Relaxed crystal structures

SmSI (P21/c), relaxed in PBE:
{"group": "P2_1/c", "cell": {"a": 7.246, "b": 7.238, "c": 7.023, "beta": 98.86}, "sites": [["Sm", "4e", 0.3356, 0.03, 0.2142], ["S", "4e", 0.4522, 0.7597, 0.4934], ["I", "4e", 0.0925, 0.3956, 0.2763]]}

HoSI (R-3m), relaxed in PBE:
{"group": "R-3m", "cell": {"a": 4.468, "c": 35.607}, "sites": [["Ho", "6c", 0, 0, 0.3827], ["S", "6c", 0, 0, 0.3046], ["I", "6c", 0, 0, 0.1054]]}

Pb7S2I3Br7 (Pm), relaxed in PBE:
{"group": "Pm", "cell": {"a": 13.689, "b": 4.361, "c": 12.873, "beta": 114.86}, "sites": [["Pb", "1a", 0.025, 0, 0.025], ["Pb", "1a", 0.1161, 0, 0.3732], ["Pb", "1a", 0.5989, 0, 0.7972], ["Pb", "1a", 0.1447, 0, 0.7857], ["Pb", "1b", 0.3765, 0.5, 0.0803], ["Pb", "1b", 0.7896, 0.5, 0.1913], ["Pb", "1b", 0.6309, 0.5, 0.4829], ["S", "1a", 0.2304, 0, 0.014], ["S", "1a", -0.0753, 0, 0.1966], ["Br", "1a", 0.7335, 0, 0.6732], ["Br", "1b", 0.1501, 0.5, 0.1989], ["Br", "1b", 0.7648, 0.5, -0.059], ["Br", "1b", -0.0029, 0.5, 0.8265], ["Br", "1b", 0.0639, 0.5, 0.496], ["Br", "1b", 0.4799, 0.5, 0.6275], ["Br", "1b", 0.3096, 0.5, 0.8178], ["I", "1a", 0.4448, 0, 0.331], ["I", "1a", 0.5628, 0, 0.0497], ["I", "1a", 0.7737, 0, 0.4033]]}

Lu3Se2SI3 (Pmmn), relaxed in PBE:
{"group": "Pmmn", "origin": 2, "cell": {"a": 16.373, "b": 4.126, "c": 10.364}, "sites": [["Lu", "2b", 0.25, 0.75, 0.1265], ["Lu", "4f", 0.4093, 0.25, -0.0958], ["S", "2a", 0.25, 0.25, -0.0407], ["Se", "4f", 0.5809, 0.25, -0.0886], ["I", "2a", 0.25, 0.25, 0.3371], ["I", "4f", 0.6016, 0.25, 0.3048]]}

Sm2S2IBr (Pc), relaxed in PBE:
{"group": "Pc", "cell": {"a": 7.152, "b": 7.144, "c": 6.957, "beta": 100.21}, "sites": [["Sm", "2a", 0.332, 0.7785, 0.214], ["Sm", "2a", 0.6791, 0.7175, 0.7967], ["S", "2a", 0.4607, 0.5102, 0.4982], ["S", "2a", 0.5539, 0.9919, 0.5132], ["I", "2a", 0.0948, 0.1484, 0.2599], ["Br", "2a", 0.9248, 0.3659, 0.6981]]}

TlLu2S2I3 (Imm2), relaxed in PBE:
{"group": "Imm2", "cell": {"a": 5.226, "b": 4.16, "c": 30.178}, "sites": [["Tl", "2a", 0, 0, 0.008], ["I", "2a", 0, 0, 0.4809], ["I", "2a", 0, 0, 0.1428], ["I", "2a", 0, 0, 0.8598], ["Lu", "2b", 0, 0.5, 0.2154], ["Lu", "2b", 0, 0.5, 0.7884], ["S", "2a", 0, 0, 0.2721], ["S", "2a", 0, 0, 0.7305]]}

Pb2HoSI5 (P-3m1), relaxed in PBE:
{"group": "P-3m1", "cell": {"a": 4.576, "c": 43.6}, "sites": [["Ho", "2d", "1/3", "2/3", 0.0389], ["S", "2d", "1/3", "2/3", -0.0237], ["I", "2c", 0, 0, 0.0837], ["I", "2d", "1/3", "2/3", 0.1811], ["Pb", "2c", 0, 0, 0.225], ["I", "2d", "1/3", "2/3", 0.7311], ["I", "2d", "1/3", "2/3", 0.3646], ["Pb", "2c", 0, 0, 0.4085], ["I", "2d", "1/3", "2/3", 0.5476]]}
